Relaxed structures from a DFT study of interstitial Cr in ScAl7N8 (Cm)

They can include metastable forms and reference structures, such as a clean host or a free molecule. Learned potentials proposed many of the starting structures, and made any amorphous part.

A periodic cell (Al28CrN32Sc4, charge +1, atomic moments summing to 0.8 μB), relaxed in r2SCAN:
65
Lattice="-5.0116 6.3218 5.4805 5.0116 6.3218 -5.4805 -5.0257 6.3218 -5.484" pbc="T T T"
Al 0.051 11.091 -8.207
N -0.652 9.481 -7.402
Al -2.432 12.654 -7.33
N -0.532 12.653 -7.327
Al -2.636 9.481 -7.143
Al -0.025 6.35 -5.485
N 1.925 6.413 -5.535
Sc 0.028 9.481 -5.497
N 2.104 9.481 -5.508
Sc -4.993 12.648 -5.499
N -2.92 12.638 -5.498
Al -0.025 12.612 -5.485
Al -4.953 15.803 -5.535
N -3.027 15.803 -5.496
Al -5.043 9.481 -5.439
N -3.099 9.481 -5.38
Al 2.555 7.934 -4.552
Al -2.45 14.216 -4.567
N -0.599 7.824 -4.502
Al -2.47 7.883 -4.518
N -5.61 7.976 -4.503
N -5.61 10.986 -4.503
Al -2.47 11.08 -4.518
N -0.599 11.138 -4.502
N -5.634 14.301 -4.525
N -5.635 17.305 -4.525
N -3.069 4.717 -2.763
N 1.974 4.747 -2.751
Al 0.041 4.756 -2.753
Al 0.036 7.881 -2.755
Al 0.036 11.081 -2.755
N -3.069 14.246 -2.763
Al -4.982 7.919 -2.749
N -3.074 7.904 -2.716
N 1.941 7.888 -2.747
Al -4.981 11.043 -2.749
N -3.073 11.058 -2.716
Al -4.961 14.193 -2.727
N -0.61 6.312 -1.953
N -5.637 9.481 -1.96
N -0.61 12.65 -1.953
Al -2.422 3.159 -1.851
Al -2.495 6.297 -1.879
Al -7.517 9.481 -1.872
N -0.512 9.481 -1.854
Al -2.495 12.665 -1.879
N -0.489 3.159 -1.838
Al -2.417 9.481 -1.845
Al -7.443 12.631 -1.849
N -5.543 12.631 -1.846
N -3.087 6.228 -0.054
Sc -5.001 9.481 -0.033
N -2.914 9.481 0.006
Sc -10.005 12.636 -0.018
N -7.931 12.646 -0.018
Al -2.572 7.738 0.823
Al -2.572 11.225 0.823
Al -2.456 4.706 0.928
Al -7.462 11.069 0.913
N -5.57 7.805 0.963
N -5.57 11.157 0.964
Cr -1.678 9.481 1.823
N -3.07 4.752 2.733
Al -4.97 7.884 2.728
N -3.038 7.893 2.729

A periodic cell (Al28CrN32Sc4, charge +3, atomic moments summing to 2.6 μB), relaxed in r2SCAN:
65
Lattice="-5.0116 6.3218 5.4805 5.0116 6.3218 -5.4805 -5.0257 6.3218 -5.484" pbc="T T T"
Al 0.076 11.082 -8.222
N -0.694 9.449 -7.506
N -0.553 12.627 -7.373
Al -2.448 12.653 -7.343
Al -2.68 9.502 -7.123
Al -0.092 12.512 -5.552
Al -4.795 15.803 -5.569
Al -0.005 6.385 -5.482
N 1.942 6.418 -5.532
Sc 0.001 9.471 -5.521
N 2.074 9.487 -5.511
N -2.892 12.647 -5.491
Sc -5.017 12.691 -5.478
N -2.869 15.82 -5.508
Sc -5.017 18.925 -5.469
Al -5.038 9.495 -5.419
N -3.099 9.487 -5.365
Al 2.556 7.946 -4.559
Al -2.383 14.202 -4.565
N -0.604 7.847 -4.506
Al -2.48 7.89 -4.506
N -5.603 7.964 -4.522
N -5.607 11.015 -4.514
Al -2.487 11.07 -4.492
N -0.619 11.098 -4.5
N -5.424 14.408 -4.472
N -5.688 17.189 -4.506
N -3.058 4.722 -2.769
N 1.979 4.698 -2.768
Al -4.968 7.914 -2.765
Al 0.038 7.887 -2.756
N 1.942 7.883 -2.756
Al -4.966 11.056 -2.765
Al 0.051 11.071 -2.76
Al 0.035 4.772 -2.731
N -3.066 7.908 -2.698
N -3.06 11.045 -2.682
Al -4.824 14.163 -2.711
N -2.947 14.241 -2.749
N -5.625 9.485 -2.02
Al -2.49 6.311 -1.86
N -0.6 6.325 -1.93
Al -7.492 9.489 -1.932
Al -7.427 12.64 -1.856
Al -2.459 12.639 -1.858
N -0.581 12.632 -1.925
Al -2.395 3.182 -1.833
N -0.481 3.184 -1.816
Al -2.404 9.463 -1.809
N -0.486 9.483 -1.824
N -5.516 12.649 -1.844
N -3.138 6.201 -0.074
Sc -5.147 9.573 -0.084
N -7.957 12.659 -0.026
N -2.984 9.463 0.073
Al -3.298 7.741 0.847
Al -2.655 11.227 0.839
Al -2.462 4.724 0.918
Al -7.425 11.12 0.925
N -5.366 7.785 0.951
N -5.545 11.216 0.986
Cr -1.654 9.313 1.724
N -3.062 4.774 2.724
N -3.046 7.942 2.727
Al -5.023 7.898 2.822

A periodic cell (Al28CrN32Sc4, charge +5, atomic moments summing to 0.9 μB), relaxed in r2SCAN:
65
Lattice="-5.0116 6.3218 5.4805 5.0116 6.3218 -5.4805 -5.0257 6.3218 -5.484" pbc="T T T"
Sc -0.042 12.611 -10.929
Al 0.086 11.097 -8.214
N -0.734 9.436 -7.591
N -0.564 12.623 -7.38
Al -2.462 12.677 -7.339
Al -2.731 9.549 -7.172
Al -4.731 15.888 -5.66
Al -0.102 12.503 -5.565
Al 0.013 6.381 -5.463
N 1.965 6.39 -5.516
Sc -0.051 9.477 -5.526
N 2.029 9.482 -5.521
N -2.91 12.654 -5.481
N -2.867 15.82 -5.5
Al -5.024 9.486 -5.418
N -3.079 9.49 -5.394
Al 2.542 7.952 -4.56
Al -2.367 14.194 -4.568
N -0.608 7.846 -4.512
Al -2.491 7.894 -4.509
N -5.61 7.972 -4.519
N -5.61 11.008 -4.519
Al -2.495 11.065 -4.488
N -0.628 11.103 -4.503
N -5.394 14.43 -4.457
N -5.723 17.113 -4.478
N -3.063 4.724 -2.77
Al -4.97 7.917 -2.762
Al 0.044 7.891 -2.768
N 1.939 7.9 -2.757
Al -4.961 11.046 -2.766
Al 0.062 11.092 -2.777
N -2.942 14.241 -2.752
Al 0.014 4.787 -2.725
N 1.938 4.752 -2.734
N -3.071 7.919 -2.689
N -3.058 11.041 -2.67
Al -4.773 14.126 -2.588
Al -7.479 9.495 -1.953
N -5.62 9.487 -2.008
Al -2.502 6.321 -1.858
N -0.614 6.339 -1.927
N -0.563 12.645 -1.919
Al -2.393 3.197 -1.821
N -0.477 3.192 -1.811
Al -2.39 9.465 -1.823
N -0.484 9.493 -1.837
Al -7.429 12.634 -1.839
N -5.518 12.635 -1.83
Al -2.443 12.62 -1.843
N -3.138 6.207 -0.072
Sc -5.136 9.582 -0.085
Sc 0.017 6.312 -0.028
N -7.989 12.658 -0.023
N -2.913 9.427 0.158
Al -2.477 4.717 0.906
Al -3.383 7.722 0.854
N -5.372 7.787 0.949
Al -7.42 11.137 0.932
Al -2.69 11.212 0.915
N -5.541 11.212 0.985
Cr -1.49 9.156 1.629
N -3.056 4.787 2.72
N -2.987 7.986 2.676
Al -5.048 7.917 2.826

A periodic cell (Al28CrN32Sc4, charge +4, atomic moments summing to 1.7 μB), relaxed in r2SCAN:
65
Lattice="-5.0116 6.3218 5.4805 5.0116 6.3218 -5.4805 -5.0257 6.3218 -5.484" pbc="T T T"
Al 0.207 11.205 -8.188
N -0.46 9.504 -7.556
Al -2.412 12.667 -7.308
N -0.506 12.659 -7.309
Al -3.331 9.502 -7.152
Sc -5.007 6.312 -5.464
N -2.939 6.355 -5.486
Al 0.012 6.396 -5.48
N 1.964 6.431 -5.529
Sc 0.019 9.5 -5.503
N 2.118 9.501 -5.505
N -2.942 12.649 -5.487
Al 0.01 12.607 -5.48
Sc -5.009 12.694 -5.464
Al -4.88 15.822 -5.545
N -2.985 15.824 -5.482
N -3.115 9.502 -5.358
Al -5.074 9.502 -5.292
Al -2.401 14.22 -4.587
Al -2.464 7.916 -4.505
N -0.581 7.865 -4.499
Al 2.559 7.948 -4.531
N -5.604 7.957 -4.468
N -5.605 11.047 -4.468
Al -2.465 11.088 -4.506
N -0.581 11.136 -4.501
N -5.67 14.417 -4.421
N -5.669 17.231 -4.421
Cr -6.577 15.823 -3.446
N -2.952 4.745 -2.757
N 2 4.704 -2.77
Al 0.004 4.845 -2.782
N -2.954 14.256 -2.758
Al -4.957 7.94 -2.716
N -3.05 7.934 -2.686
Al 0.066 7.92 -2.748
N 1.961 7.891 -2.733
Al -4.957 11.063 -2.716
N -3.05 11.07 -2.687
Al 0.067 11.083 -2.75
Al -4.805 14.121 -2.707
N -5.617 9.502 -1.955
Al -2.445 6.35 -1.861
N -0.565 6.356 -1.92
Al -7.492 9.5 -1.88
N -0.565 12.644 -1.918
Al -2.444 12.652 -1.86
Al -2.356 3.178 -1.825
N -0.33 3.178 -1.805
Al -2.39 9.502 -1.825
N -0.487 9.502 -1.816
Al -7.423 12.66 -1.829
N -5.517 12.666 -1.828
N -3.049 6.247 -0.05
Sc -5.008 9.503 -0.037
N -2.887 9.5 0.094
Al -2.642 7.769 0.822
Al -2.636 11.231 0.823
N -5.527 7.807 0.945
Al -7.412 11.105 0.894
N -5.529 11.197 0.947
Al -2.453 4.731 0.95
N -3.049 4.788 2.749
Al -5.011 7.833 2.698
N -3.013 7.975 2.712

A periodic cell (Al28CrN32Sc4, charge +3, atomic moments summing to 2.6 μB), relaxed in r2SCAN:
65
Lattice="-5.0116 6.3218 5.4805 5.0116 6.3218 -5.4805 -5.0257 6.3218 -5.484" pbc="T T T"
Al 0.053 11.032 -8.219
N -0.583 9.472 -7.389
Al -2.463 9.451 -7.338
Al -2.401 12.615 -7.295
N -0.499 12.615 -7.292
Al -5.023 9.399 -5.477
N -3.073 9.351 -5.527
N 2.085 9.442 -5.477
Al -5.023 15.832 -5.476
N -3.073 15.881 -5.528
Sc 0.017 9.482 -5.449
N -2.897 12.616 -5.385
Al -0.06 6.292 -5.299
N 1.891 6.294 -5.327
Al -2.629 10.86 -4.656
Al -2.629 14.372 -4.656
Al -2.466 7.84 -4.527
N -0.592 7.833 -4.457
N -5.607 7.935 -4.486
Al 2.553 7.881 -4.491
N -5.544 10.923 -4.524
N -5.544 14.307 -4.525
N -5.607 17.296 -4.486
N -0.646 11.186 -4.43
Cr -1.667 12.614 -3.503
Al -5.01 10.953 -2.768
N -3.043 11.063 -2.762
N -3.043 14.166 -2.763
Al -5.011 14.277 -2.768
N -3.059 4.687 -2.725
Al 0.056 4.724 -2.705
N 1.964 4.724 -2.673
Al -4.959 7.876 -2.739
N -3.06 7.9 -2.725
Al 0.055 7.862 -2.705
N 1.963 7.863 -2.674
Al 0.181 10.98 -2.684
N -0.492 12.615 -2.007
Al -2.48 6.294 -1.863
N -0.601 6.293 -1.94
N -5.595 9.437 -1.908
Al -7.475 9.457 -1.859
Al -2.405 3.131 -1.821
N -0.5 3.122 -1.824
Al -2.404 9.455 -1.821
N -0.5 9.464 -1.824
Al -7.386 12.616 -1.825
N -5.347 12.615 -1.796
Al -3.236 12.615 -1.65
Al -4.894 6.292 -0.039
N -2.987 6.293 0.009
Sc 0.013 6.293 -0.019
Sc -4.994 9.426 0.033
N -2.927 9.467 0.003
N -7.909 12.616 -0.021
Sc 0.01 12.616 -0.029
Al -2.403 4.692 0.911
Al -2.403 7.894 0.911
Al -2.459 11.028 0.989
Al -7.477 11.07 0.953
N -5.604 11.075 1.024
N -5.658 7.721 1.051
N -2.956 4.727 2.731
N -2.956 7.86 2.73
Al -4.83 7.928 2.796

A periodic cell (Al28CrN32Sc4), relaxed in r2SCAN:
65
Lattice="-5.0116 6.3218 5.4805 5.0116 6.3218 -5.4805 -5.0257 6.3218 -5.484" pbc="T T T"
Al 0.032 11.043 -8.219
N -0.67 9.48 -7.319
Al -2.427 12.644 -7.319
N -0.529 12.639 -7.323
Al -2.603 9.48 -7.128
N -2.905 6.329 -5.488
Al -0.039 6.354 -5.473
N 1.902 6.414 -5.519
Sc 0.032 9.481 -5.459
N 2.117 9.481 -5.488
Sc -4.992 12.632 -5.496
N -2.905 12.634 -5.488
Al -0.039 12.609 -5.474
Al -4.973 15.803 -5.475
N -3.041 15.803 -5.476
Al -5.058 9.481 -5.426
N -3.123 9.481 -5.367
Al -2.459 14.214 -4.556
N -0.608 7.819 -4.472
Al -2.474 7.887 -4.506
Al 2.55 7.93 -4.534
N -5.62 7.982 -4.481
N -5.619 10.98 -4.481
Al -2.474 11.075 -4.506
N -0.608 11.143 -4.474
N -5.649 14.251 -4.544
N -5.649 17.354 -4.543
Cr -6.638 15.803 -3.648
N -3.08 4.71 -2.754
N -3.08 14.252 -2.754
N 1.976 4.748 -2.739
Al 0.047 4.752 -2.745
Al -4.991 7.914 -2.732
N -3.082 7.905 -2.703
Al 0.027 7.879 -2.728
N 1.935 7.886 -2.726
Al -4.99 11.048 -2.732
N -3.081 11.057 -2.702
Al 0.027 11.083 -2.729
Al -4.979 14.24 -2.738
N -0.625 12.66 -1.95
Al -2.511 6.292 -1.864
N -0.626 6.302 -1.95
N -5.646 9.481 -1.936
Al -2.51 12.67 -1.864
Al -2.433 3.16 -1.836
N -0.497 3.159 -1.829
Al -7.529 9.482 -1.848
Al -2.416 9.481 -1.826
N -0.511 9.482 -1.828
Al -7.437 12.64 -1.838
N -5.54 12.644 -1.841
N -3.109 6.226 -0.038
Sc -4.982 9.481 -0.013
N -2.903 9.48 0.016
Sc -10.003 12.652 -0.015
Al -2.544 7.738 0.833
Al -2.545 11.225 0.835
Al -2.461 4.711 0.946
Al -7.47 11.071 0.924
N -5.576 7.81 0.973
N -5.575 11.152 0.974
Al -4.965 7.888 2.734
N -3.035 7.892 2.743
N -3.076 4.755 2.755

A periodic cell (Al28CrN32Sc4, charge -1, atomic moments summing to 2.4 μB), relaxed in r2SCAN:
65
Lattice="-5.0116 6.3218 5.4805 5.0116 6.3218 -5.4805 -5.0257 6.3218 -5.484" pbc="T T T"
Al 0.021 11.037 -8.099
N -0.645 9.477 -7.371
Al -2.508 9.486 -7.316
Al -2.449 12.641 -7.318
N -0.557 12.637 -7.278
Sc 0.076 9.227 -5.473
N -3.096 9.535 -5.503
N -2.897 12.64 -5.484
N -3.081 15.756 -5.495
N -2.875 6.324 -5.428
Al -4.997 9.514 -5.449
N 2.175 9.466 -5.447
Sc -4.967 12.643 -5.413
Al -4.984 15.77 -5.439
Al -0.902 6.352 -5.081
Al -2.387 11.043 -4.597
N -0.508 11.075 -4.57
Al -2.389 14.234 -4.596
Al 2.688 7.911 -4.534
N -5.582 10.972 -4.475
N -5.578 14.311 -4.469
N -5.415 8.031 -4.418
Al -2.761 8.025 -4.413
N -5.419 17.247 -4.413
N -0.931 7.974 -4.222
N 1.948 4.758 -2.753
N 1.944 7.882 -2.754
N -2.983 11.033 -2.777
Al 0.099 11.015 -2.808
N -2.981 14.246 -2.777
Al 0.023 4.748 -2.672
Al 0.016 7.897 -2.663
Al -4.973 11.019 -2.715
Al -4.97 14.254 -2.703
N -3.126 4.719 -2.571
Al -5.001 7.918 -2.617
N -3.141 7.92 -2.562
Al -2.193 12.64 -2.055
N -0.371 12.643 -2.081
N -5.684 12.633 -1.968
N -0.594 6.319 -1.86
N -5.662 9.481 -1.896
Al -7.554 12.64 -1.886
Al -2.394 3.141 -1.794
N -0.49 3.132 -1.792
Al -2.492 6.322 -1.769
Al -7.522 9.474 -1.835
Al -2.393 9.494 -1.791
N -0.487 9.511 -1.776
Cr -4.09 12.63 -0.809
Al -4.954 6.318 0.037
N -2.844 9.496 0.035
Sc -4.941 9.715 0.004
N -2.29 12.636 -0.046
Sc -0.105 12.636 -0.012
N -3.005 6.319 0.068
N -5.522 7.883 0.911
Al -2.429 4.72 0.955
Al -2.426 7.919 0.954
Al -2.316 11.042 0.953
Al -7.739 10.949 1.063
N -5.905 11.029 1.228
N -3.048 4.708 2.741
Al -4.908 7.946 2.67
N -3.044 7.929 2.741

A periodic cell (Al28CrN32Sc4, charge -1, atomic moments summing to 3.5 μB), relaxed in r2SCAN:
65
Lattice="-5.0116 6.3218 5.4805 5.0116 6.3218 -5.4805 -5.0257 6.3218 -5.484" pbc="T T T"
Al 0.019 11.034 -8.092
N -0.648 9.468 -7.371
Al -2.511 9.481 -7.32
Al -2.45 12.641 -7.325
N -0.558 12.638 -7.28
Sc 0.073 9.238 -5.467
Al -4.997 9.525 -5.45
N -3.096 9.538 -5.512
N -2.889 12.641 -5.493
N -3.085 15.748 -5.504
N -2.892 6.324 -5.427
N 2.194 9.473 -5.446
Sc -4.959 12.64 -5.419
Al -4.987 15.76 -5.445
Al -0.973 6.344 -5.031
Al -2.373 11.044 -4.617
N -0.496 11.083 -4.576
Al -2.377 14.233 -4.61
Al 2.703 7.927 -4.532
N -5.573 10.981 -4.463
N -5.572 14.302 -4.467
N -5.399 8.038 -4.415
Al -2.79 8.038 -4.409
N -5.4 17.241 -4.411
N -0.951 7.982 -4.222
N 1.948 4.755 -2.76
N 1.947 7.884 -2.76
N -2.962 11.02 -2.811
Al 0.097 11.02 -2.812
N -2.972 14.248 -2.799
Al 0.02 4.744 -2.675
Al 0.016 7.899 -2.67
Al -4.946 11.027 -2.7
Al -4.955 14.254 -2.705
N -3.131 4.714 -2.564
Al -5 7.922 -2.611
N -3.143 7.921 -2.554
Al -2.218 12.631 -2.055
N -0.391 12.641 -2.083
N -5.68 12.642 -1.962
N -0.592 6.32 -1.867
N -5.663 9.49 -1.895
Al -7.547 12.641 -1.889
Al -2.393 3.137 -1.796
N -0.488 3.13 -1.793
Al -2.492 6.319 -1.772
Al -7.523 9.479 -1.84
Al -2.39 9.497 -1.795
N -0.484 9.511 -1.782
Cr -4.11 12.648 -0.732
Al -4.944 6.319 0.031
N -2.823 9.489 0.035
Sc -4.941 9.716 0.006
N -2.284 12.634 -0.031
Sc -0.115 12.638 -0.02
N -2.999 6.319 0.063
N -5.512 7.876 0.906
Al -2.42 4.727 0.957
Al -2.421 7.911 0.954
Al -2.3 11.026 0.953
Al -7.773 10.934 1.065
N -5.931 11.013 1.235
N -3.05 4.714 2.741
Al -4.914 7.94 2.669
N -3.049 7.925 2.739

A periodic cell (Al28CrN32Sc4, charge -2, atomic moments summing to 1.7 μB), relaxed in r2SCAN:
65
Lattice="-5.0116 6.3218 5.4805 5.0116 6.3218 -5.4805 -5.0257 6.3218 -5.484" pbc="T T T"
Al -0.009 11.073 -8.302
N -0.526 9.441 -7.569
Al 2.275 9.451 -7.52
Al -2.467 9.427 -7.322
Al -2.428 12.603 -7.305
N -0.527 12.631 -7.328
Al -2.54 15.76 -7.263
N 2.077 9.44 -5.582
Sc -0.195 9.444 -5.514
N -2.307 9.453 -5.455
N -2.853 12.615 -5.491
Sc -4.861 6.557 -5.443
Sc -4.946 12.4 -5.448
N -3.072 15.745 -5.422
Al -5.012 15.778 -5.447
Cr -4.08 9.315 -4.692
Al -2.328 7.727 -4.551
N -5.583 14.202 -4.585
Al -2.447 14.165 -4.551
N -5.581 17.352 -4.582
Al 2.35 7.822 -4.485
N -5.835 10.882 -4.451
Al -2.318 11.107 -4.511
N -0.427 7.688 -4.447
N -5.854 8.015 -4.403
N -0.422 11.189 -4.433
N -3.15 4.779 -2.804
Al -4.971 10.87 -2.781
Al -5.01 14.135 -2.819
N -3.14 14.114 -2.79
Al 0.007 4.7 -2.745
N 1.948 4.703 -2.731
Al 0.021 7.816 -2.66
N -3.028 7.872 -2.697
Al -5.007 7.974 -2.731
N -3.009 11.026 -2.692
N 1.894 7.845 -2.644
Al 0.028 11.079 -2.648
N -0.872 3.146 -2.138
N -0.63 6.238 -1.89
Al -7.413 12.575 -1.857
N -5.515 12.555 -1.89
N -0.613 12.655 -1.872
Al -2.512 6.275 -1.827
N -5.696 9.444 -1.793
Al -2.413 9.445 -1.823
N -0.516 9.444 -1.818
Al -2.491 12.617 -1.811
Al -0.928 3.106 -0.262
N -7.792 12.52 -0.052
Al -4.982 6.322 0.006
N -3.068 6.308 -0.003
N -2.891 9.447 0.006
Al -4.991 12.552 -0.025
N -3.079 12.579 0.001
Sc -4.968 9.432 0.066
Al -2.428 7.86 0.913
Al -7.448 11.003 0.917
Al -2.424 11.036 0.915
Al -2.656 4.729 0.981
N -5.587 7.761 0.998
N -5.576 11.111 0.975
N -3.047 7.844 2.732
N -3.109 4.696 2.814
Al -4.994 7.884 2.778

A periodic cell (Al28CrN32Sc4, charge -2, atomic moments summing to 3 μB), relaxed in r2SCAN:
65
Lattice="-5.0116 6.3218 5.4805 5.0116 6.3218 -5.4805 -5.0257 6.3218 -5.484" pbc="T T T"
Al -0.009 11.064 -8.31
N -0.542 9.445 -7.571
Al 2.319 9.461 -7.53
Al -2.459 9.434 -7.343
Al -2.422 12.609 -7.311
N -0.521 12.58 -7.277
Al -2.502 15.756 -7.284
N 2.089 9.41 -5.586
N -2.345 9.42 -5.473
Sc -0.172 9.432 -5.531
N -2.822 12.679 -5.515
Al -5.003 15.765 -5.455
Sc -4.899 12.347 -5.442
N -3.047 15.782 -5.446
Cr -4.079 9.506 -4.638
Al -2.347 11.146 -4.553
N -5.577 14.183 -4.586
Al -2.432 14.197 -4.563
N -5.592 17.329 -4.588
Al -2.306 7.758 -4.524
Al 2.398 7.815 -4.475
N -0.447 11.143 -4.458
N -0.425 7.705 -4.431
N -5.789 10.803 -4.429
N -5.817 7.98 -4.241
Al -0.003 4.749 -2.787
N -3.155 4.784 -2.803
N -3.135 14.13 -2.802
Al -5.007 14.158 -2.828
N 1.938 4.712 -2.737
N -3.051 7.87 -2.694
Al -5.026 10.982 -2.706
N -3.066 11.016 -2.695
Al 0.048 11.018 -2.689
Al 0.032 7.813 -2.644
N 1.9 7.849 -2.647
Al -5.001 7.875 -2.633
N -0.84 3.215 -2.205
N -0.625 12.55 -1.972
N -0.626 6.246 -1.88
N -5.554 12.613 -1.855
Al -2.5 6.267 -1.815
N -5.63 9.447 -1.814
N -0.526 9.425 -1.818
Al -2.423 9.452 -1.813
Al -7.467 12.612 -1.837
Al -2.475 12.623 -1.829
Al -0.897 2.88 -0.334
Sc 0.02 0.254 -0.022
Al -4.971 6.295 0.041
N -3.052 6.272 0.013
N -2.906 9.429 0.013
N -7.903 12.609 -0.029
Al -4.966 12.591 -0.017
N -3.059 12.574 0.001
Sc -4.975 9.451 0.09
Al -2.427 7.84 0.922
Al -2.423 11.02 0.915
Al -7.488 11.062 0.903
N -5.609 11.162 0.935
Al -2.587 4.68 0.969
N -5.571 7.762 0.994
N -3.073 7.858 2.737
N -3.08 4.694 2.804
Al -5.037 7.87 2.81

A periodic cell (Al28CrN32Sc4, charge -2, atomic moments summing to 1.9 μB), relaxed in r2SCAN:
65
Lattice="-5.0116 6.3218 5.4805 5.0116 6.3218 -5.4805 -5.0257 6.3218 -5.484" pbc="T T T"
Al -0.004 11.041 -8.095
N -0.649 9.473 -7.366
Al -2.507 9.487 -7.313
Al -2.452 12.642 -7.319
N -0.568 12.641 -7.267
Sc 0.1 9.178 -5.475
N -3.101 9.523 -5.496
N 2.203 9.508 -5.46
N -2.886 12.642 -5.479
N -3.103 15.761 -5.497
N -2.881 6.321 -5.436
Al -5.011 9.501 -5.437
Sc -4.953 12.641 -5.399
Al -5.012 15.781 -5.434
Al -0.814 6.323 -5.022
Al 2.622 7.903 -4.585
Al -2.377 11.032 -4.599
N -0.505 11.07 -4.565
Al -2.376 14.253 -4.601
N -5.571 10.972 -4.47
N -5.568 14.308 -4.466
N -5.447 8.027 -4.409
Al -2.753 7.996 -4.419
N -5.45 17.256 -4.407
N -0.948 7.967 -4.191
N 1.939 7.88 -2.752
N -2.98 11.04 -2.777
Al 0.115 11.013 -2.816
N -2.978 14.247 -2.781
Al 0.016 4.742 -2.653
N 1.941 4.759 -2.749
Al 0.015 7.898 -2.652
Al -4.971 11.021 -2.706
Al -4.966 14.258 -2.702
N -3.155 4.725 -2.566
Al -5.017 7.92 -2.615
N -3.156 7.916 -2.565
Al -2.161 12.646 -2.074
N -0.345 12.642 -2.1
N -5.673 12.639 -2.005
N -5.663 9.486 -1.887
Al -7.539 12.641 -1.871
N -0.486 3.123 -1.782
Al -2.393 3.152 -1.801
Al -2.505 6.32 -1.768
N -0.598 6.32 -1.84
Al -7.52 9.475 -1.833
Al -2.392 9.489 -1.799
N -0.485 9.517 -1.781
Cr -4.064 12.626 -0.836
N -2.252 12.643 -0.116
Al -4.959 6.32 0.046
N -2.803 9.449 0.022
Sc -4.907 9.786 0.004
Sc -0.125 12.641 -0.013
N -3.008 6.32 0.071
N -5.515 7.891 0.915
Al -2.39 11.057 0.896
Al -2.419 4.732 0.957
Al -2.416 7.905 0.959
Al -7.762 10.967 1.06
N -5.958 10.998 1.287
N -3.035 4.708 2.743
Al -4.896 7.948 2.663
N -3.034 7.931 2.744

A periodic cell (Al28CrN32Sc4, charge -2, atomic moments summing to 2.8 μB), relaxed in r2SCAN:
65
Lattice="-5.0116 6.3218 5.4805 5.0116 6.3218 -5.4805 -5.0257 6.3218 -5.484" pbc="T T T"
Al -0.002 11.037 -8.096
N -0.666 9.485 -7.374
Al -2.52 9.485 -7.32
Al -2.454 12.642 -7.335
N -0.563 12.643 -7.284
Al -2.519 15.8 -7.32
Sc 0.106 9.193 -5.497
N -3.101 9.537 -5.507
N -2.878 12.643 -5.5
N -3.107 15.746 -5.512
N -2.896 6.318 -5.426
Al -5.005 9.531 -5.435
N 2.224 9.504 -5.446
Sc -4.946 12.642 -5.402
Al -5.011 15.752 -5.435
Al -0.959 6.31 -5.036
Al 2.68 7.925 -4.561
Al -2.358 11.042 -4.62
N -0.485 11.074 -4.59
Al -2.354 14.246 -4.626
N -5.411 8.041 -4.413
Al -2.779 8.028 -4.417
N -5.556 10.991 -4.433
N -5.554 14.29 -4.428
N -5.418 17.244 -4.416
N -0.944 7.961 -4.233
N 1.94 4.757 -2.767
N 1.941 7.884 -2.769
N -2.943 11.019 -2.817
Al 0.087 11.021 -2.82
N -2.935 14.274 -2.827
Al 0.014 4.744 -2.678
Al 0.015 7.894 -2.678
N -3.153 4.723 -2.559
Al -5.007 7.925 -2.613
N -3.146 7.919 -2.563
Al -4.926 11.032 -2.649
Al -4.917 14.249 -2.642
N -0.403 12.642 -2.095
Al -2.242 12.651 -2.049
N -0.593 6.32 -1.858
N -5.675 9.478 -1.891
Al -7.552 12.641 -1.881
N -5.693 12.639 -1.936
Al -2.388 3.146 -1.799
N -0.482 3.136 -1.783
Al -2.495 6.32 -1.77
Al -2.388 9.496 -1.798
N -0.483 9.503 -1.788
Cr -4.128 12.629 -0.719
N -2.277 12.649 -0.061
Al -4.937 6.319 0.03
N -2.782 9.45 0.033
Sc -4.901 9.771 -0.012
Sc -0.136 12.643 -0.028
N -2.987 6.318 0.067
N -5.492 7.886 0.889
Al -2.346 11.041 0.913
Al -2.406 4.737 0.97
Al -2.403 7.899 0.974
Al -7.8 10.928 1.066
N -5.97 10.986 1.257
N -3.057 4.715 2.745
Al -4.925 7.942 2.66
N -3.058 7.924 2.747

A periodic cell (Al28CrN32Sc4, charge -3, atomic moments summing to 2.2 μB), relaxed in r2SCAN:
65
Lattice="-5.0116 6.3218 5.4805 5.0116 6.3218 -5.4805 -5.0257 6.3218 -5.484" pbc="T T T"
Al -0.019 11.027 -8.092
N -0.657 9.462 -7.357
Al -2.512 9.481 -7.314
Al -2.449 12.642 -7.332
N -0.565 12.639 -7.274
Sc 0.14 9.14 -5.467
N -3.128 9.533 -5.512
N 2.266 9.543 -5.469
N -2.866 12.639 -5.492
N -3.115 15.75 -5.504
N -2.898 6.319 -5.429
Al -5.045 9.519 -5.432
Sc -4.929 12.64 -5.408
Al -5.028 15.764 -5.435
Al -0.925 6.329 -4.961
Al 2.558 7.891 -4.616
Al -2.343 11.021 -4.628
N -0.472 11.065 -4.591
Al -2.346 14.252 -4.622
N -5.447 8.035 -4.409
Al -2.817 8.021 -4.416
N -5.543 11.001 -4.433
N -5.547 14.285 -4.444
N -5.44 17.241 -4.405
N -1.01 7.995 -4.186
N 1.942 4.753 -2.753
N -2.928 11.007 -2.83
Al 0.102 11.022 -2.827
N -2.938 14.266 -2.819
Al 0.017 4.744 -2.673
Al 0.021 7.894 -2.681
N 1.946 7.888 -2.737
Al -4.905 11.041 -2.654
Al -4.919 14.251 -2.669
N -3.171 4.727 -2.56
Al -5.04 7.932 -2.614
N -3.18 7.911 -2.553
Al -2.214 12.631 -2.061
N -0.377 12.642 -2.112
N -5.663 12.647 -1.969
N -0.599 6.32 -1.852
N -5.668 9.501 -1.879
Al -7.521 12.643 -1.864
N -0.476 3.131 -1.796
Al -2.381 3.158 -1.811
Al -2.507 6.32 -1.766
Al -7.521 9.48 -1.831
Al -2.381 9.48 -1.811
N -0.473 9.508 -1.792
Cr -4.102 12.672 -0.715
N -2.229 12.627 -0.126
Al -4.94 6.318 0.038
N -2.76 9.427 0.014
Sc -4.88 9.814 0.004
Sc -0.158 12.64 -0.022
N -2.988 6.321 0.075
N -5.489 7.891 0.891
Al -2.411 11.056 0.87
Al -2.392 4.743 0.969
Al -2.396 7.899 0.966
Al -7.809 10.944 1.063
N -5.998 10.982 1.287
N -3.04 4.721 2.748
Al -4.911 7.939 2.653
N -3.041 7.919 2.745
